Relaxed structures from a DFT study of these cases:
- SiH3Cl adsorbed on amorphous Si3N4 with 4.3 NH2 and 4.3 NH per nm²
- the reaction N-H* + SiH3Cl → N-SiH3* + HCl on amorphous Si3N4 with 4.3 NH2 and 4.3 NH per nm²
- the reaction N-H* + SiH3Cl → N-SiH2Cl* + H2 on amorphous Si3N4 with 4.3 NH2 and 4.3 NH per nm²

They can include metastable forms and reference structures, such as a clean host or a free molecule. Learned potentials proposed many of the starting structures, and made any amorphous part.

A slab (H30N46Si32), relaxed in r2SCAN+rVV10 with the first 39 atoms held:
108
Lattice="10.7284 0 0 0.5929 10.8538 0 0 0 27.5" pbc="T T F"
H 2.188 4.547 6
H 5.754 2.33 6.18
H 10.494 4.26 6.169
H 3.997 7.335 6.398
H 6.981 8.052 6.418
H 3.483 2.948 6.589
H 6.258 10.457 6.727
H 5.228 4.858 6.786
Si 1.007 4.578 6.898
H 1.956 8.568 7.009
H 10.335 1.802 7.178
N 3.734 6.919 7.282
Si 5.192 1.868 7.478
N 3.711 2.662 7.536
N 8.811 6.255 7.483
H 2.967 10.382 7.474
N 5.474 0.144 7.553
H 8.732 0.884 7.606
H 11.187 8.916 7.608
N 0.959 6.191 7.706
Si 7.428 7.49 7.714
N 8.138 0.096 7.828
Si 4.791 5.75 7.882
Si 2.231 7.385 7.867
N 10.335 8.554 8.019
N 1.193 3.546 8.275
Si 10.277 6.88 8.401
N 3.258 10.443 8.433
Si 10.619 2.415 8.501
N 6.178 6.616 8.522
Si 6.696 0.455 8.708
N 6.376 2.136 8.839
Si 2.89 3.427 8.774
Si 9.291 9.658 8.783
Si 8.696 4.95 8.914
N 7.897 8.588 8.904
N 9.094 3.269 8.985
N 3.942 4.813 9.137
N 2.371 7.853 9.543
Si 2.259 0.794 9.616
N 0.537 1.135 9.557
Si 3.487 9.26 9.627
Si 7.497 3.029 9.839
N 9.801 5.963 9.785
N 7.275 4.741 9.893
N 3.063 2.267 10.008
N 4.98 8.625 9.999
Si 6.639 8.916 10.041
Si 6.424 6.2 10.215
N 7.101 10.53 10.344
N 9.644 10.519 10.317
Si 3.919 5.097 10.821
N 3.428 10.558 10.805
Si 10.525 0.269 10.898
Si 1.963 7.067 11.101
N 7.04 7.587 11.097
N 5.012 6.285 11.247
N 2.292 5.34 11.262
Si 10.031 5.75 11.445
N 7.789 2.46 11.46
Si 8.423 10.337 11.512
Si 3.654 2.453 11.629
N 4.637 3.794 11.594
Si 4.698 7.944 11.615
N 0.964 9.682 11.611
N 10.522 4.12 11.826
N 11.108 7.056 11.76
N 3.032 7.99 12.145
N 4.741 1.271 12.24
N 10.492 1.364 12.263
Si 9.433 2.772 12.283
Si 4.38 10.707 12.259
Si 1.442 4.26 12.383
Si 10.635 8.579 12.425
N 8.956 8.862 12.379
Si 6.451 1.776 12.545
H 5.099 4.024 12.468
N 8.731 6.027 12.52
Si 7.914 7.508 12.547
N 2.236 2.72 12.619
N 5.265 9.278 12.583
Si 2.145 9.371 12.838
N 7.385 0.39 12.899
Si 1.271 1.401 13.245
H 8.578 5.315 13.227
N 2.948 10.834 13.308
H 5.75 9.117 13.459
H 7.854 10.674 13.723
N 6.198 2.865 13.836
N 9.017 3.216 13.911
N 0.86 8.816 13.876
N 1.454 4.987 13.961
H 0.958 5.873 13.975
N 7.018 7.625 14.032
H 6.921 3.472 14.189
H 6.361 6.878 14.228
H 8.587 2.46 14.433
H 5.381 2.789 14.419
H 9.877 3.444 14.408
H 4.105 5.292 14.391
H 0.968 8.162 14.637
N 0.739 1.775 14.837
H 7.597 7.762 14.851
Si 2.797 4.951 15.03
H 10.766 1.132 15.184
H 1.482 1.84 15.52
H 2.986 3.612 15.648
H 2.56 5.943 16.112

A slab (H28N46Si31), relaxed in r2SCAN+rVV10 with the first 39 atoms held:
105
Lattice="10.7284 0 0 0.5929 10.8538 0 0 0 27.5" pbc="T T F"
H 2.188 4.547 6
H 5.754 2.33 6.18
H 10.494 4.261 6.169
H 3.997 7.335 6.398
H 6.981 8.052 6.417
H 3.483 2.948 6.589
H 6.258 10.457 6.727
H 5.228 4.859 6.786
Si 1.007 4.577 6.898
H 1.956 8.568 7.009
H 10.335 1.802 7.178
N 3.734 6.919 7.282
Si 5.192 1.868 7.478
N 3.711 2.662 7.536
N 8.811 6.255 7.483
H 2.967 10.382 7.474
N 5.474 0.144 7.553
H 8.732 0.884 7.605
H 11.187 8.916 7.608
N 0.959 6.191 7.706
Si 7.428 7.49 7.714
N 8.138 0.096 7.828
Si 4.791 5.75 7.882
Si 2.231 7.385 7.867
N 10.335 8.554 8.019
N 1.193 3.546 8.275
Si 10.277 6.88 8.401
N 3.258 10.443 8.433
Si 10.619 2.415 8.501
N 6.178 6.616 8.522
Si 6.697 0.455 8.707
N 6.376 2.136 8.839
Si 2.889 3.427 8.774
Si 9.291 9.658 8.783
Si 8.696 4.95 8.914
N 7.897 8.588 8.904
N 9.094 3.269 8.985
N 3.942 4.813 9.137
N 2.371 7.853 9.543
Si 2.26 0.795 9.617
N 0.538 1.135 9.56
Si 3.486 9.261 9.628
Si 7.498 3.029 9.837
N 9.8 5.963 9.785
N 7.273 4.739 9.89
N 3.071 2.263 10.002
N 4.979 8.625 9.999
Si 6.639 8.917 10.039
Si 6.424 6.198 10.215
N 7.101 10.531 10.344
N 9.644 10.518 10.316
Si 3.916 5.096 10.823
N 3.428 10.558 10.807
Si 10.524 0.267 10.898
Si 1.962 7.068 11.099
N 7.036 7.588 11.096
N 5.013 6.282 11.248
N 2.292 5.346 11.27
Si 10.039 5.743 11.446
N 7.79 2.458 11.457
Si 8.424 10.338 11.511
Si 3.646 2.449 11.63
N 4.624 3.793 11.603
Si 4.702 7.942 11.614
N 0.965 9.683 11.613
N 10.531 4.11 11.808
N 11.108 7.056 11.754
N 3.034 7.987 12.147
N 4.74 1.27 12.244
N 10.478 1.355 12.268
Si 9.44 2.778 12.272
Si 4.38 10.704 12.261
Si 1.454 4.261 12.395
Si 10.636 8.574 12.422
N 8.957 8.863 12.376
Si 6.452 1.777 12.538
H 5.094 4.014 12.475
N 8.721 6.017 12.502
Si 7.921 7.505 12.539
N 2.218 2.696 12.598
N 5.266 9.276 12.584
Si 2.144 9.364 12.841
N 7.385 0.391 12.9
Si 1.264 1.387 13.234
H 8.607 5.335 13.243
N 2.949 10.826 13.315
H 5.758 9.113 13.456
H 7.841 10.667 13.717
N 6.205 2.886 13.819
N 9.035 3.224 13.906
N 0.859 8.806 13.876
N 1.447 4.982 13.963
H 1.68 5.961 14.036
N 7.036 7.626 14.034
H 6.968 3.439 14.181
H 6.414 6.855 14.247
H 9.869 3.564 14.38
H 8.667 2.459 14.461
H 5.44 2.745 14.458
H 0.95 8.123 14.614
H 1.832 4.445 14.724
N 0.771 1.761 14.847
H 7.63 7.784 14.838
H 10.665 1.264 15.134
H 1.493 1.56 15.528

A slab (ClH29N46Si32), relaxed in r2SCAN+rVV10 with the first 39 atoms held:
108
Lattice="10.7284 0 0 0.5929 10.8538 0 0 0 27.5" pbc="T T F"
H 2.188 4.547 6
H 5.754 2.33 6.18
H 10.494 4.261 6.169
H 3.997 7.335 6.398
H 6.981 8.052 6.417
H 3.483 2.948 6.589
H 6.258 10.457 6.727
H 5.228 4.859 6.786
Si 1.007 4.577 6.898
H 1.956 8.568 7.009
H 10.335 1.802 7.178
N 3.734 6.919 7.282
Si 5.192 1.868 7.478
N 3.711 2.662 7.536
N 8.811 6.255 7.483
H 2.967 10.382 7.474
N 5.474 0.144 7.553
H 8.732 0.884 7.605
H 11.187 8.916 7.608
N 0.959 6.191 7.706
Si 7.428 7.49 7.714
N 8.138 0.096 7.828
Si 4.791 5.75 7.882
Si 2.231 7.385 7.867
N 10.335 8.554 8.019
N 1.193 3.546 8.275
Si 10.277 6.88 8.401
N 3.258 10.443 8.433
Si 10.619 2.415 8.501
N 6.178 6.616 8.522
Si 6.697 0.455 8.707
N 6.376 2.136 8.839
Si 2.889 3.427 8.774
Si 9.291 9.658 8.783
Si 8.696 4.95 8.914
N 7.897 8.588 8.904
N 9.094 3.269 8.985
N 3.942 4.813 9.137
N 2.371 7.853 9.543
Si 2.263 0.795 9.617
N 0.54 1.139 9.559
Si 3.487 9.26 9.629
Si 7.495 3.03 9.839
N 9.802 5.959 9.787
N 7.274 4.742 9.89
N 3.076 2.26 9.998
N 4.98 8.625 10.002
Si 6.639 8.916 10.042
Si 6.425 6.201 10.218
N 7.099 10.532 10.344
N 9.641 10.523 10.314
Si 3.919 5.095 10.824
N 3.425 10.557 10.811
Si 10.522 0.271 10.888
Si 1.966 7.059 11.091
N 7.04 7.591 11.104
N 5.012 6.283 11.248
N 2.29 5.342 11.263
Si 10.036 5.736 11.449
N 7.784 2.462 11.459
Si 8.419 10.346 11.51
Si 3.647 2.448 11.626
N 4.628 3.791 11.601
Si 4.701 7.942 11.619
N 0.971 9.674 11.575
N 11.109 7.056 11.741
N 10.528 4.11 11.835
N 3.028 7.99 12.135
N 4.735 1.269 12.246
N 10.474 1.346 12.269
Si 9.431 2.771 12.279
Si 4.378 10.705 12.268
Si 1.468 4.265 12.405
Si 10.633 8.576 12.371
N 8.965 8.871 12.37
Si 6.445 1.778 12.548
H 5.078 4.019 12.483
N 8.721 6.021 12.508
N 2.216 2.691 12.583
Si 7.924 7.513 12.551
N 5.252 9.274 12.594
Si 2.149 9.369 12.805
N 7.372 0.387 12.895
Si 1.259 1.399 13.231
H 8.615 5.347 13.258
N 2.929 10.824 13.317
H 5.776 9.117 13.448
N 6.194 2.874 13.833
H 7.94 10.717 13.757
N 9.01 3.188 13.915
N 1.613 4.997 13.95
N 0.87 8.757 13.853
H 1.345 5.965 14.065
N 7.074 7.671 14.051
H 6.938 3.448 14.197
H 8.603 2.419 14.438
H 5.403 2.763 14.446
H 9.849 3.462 14.416
H 6.503 6.898 14.366
N 0.778 1.816 14.837
H 1.389 4.443 14.763
H 7.631 8.014 14.824
H 10.69 1.326 15.181
H 1.521 1.701 15.517
Si 0.498 8.739 15.484
H 10.659 7.448 15.944
Cl 9.678 10.09 15.94
H 1.643 9.147 16.324
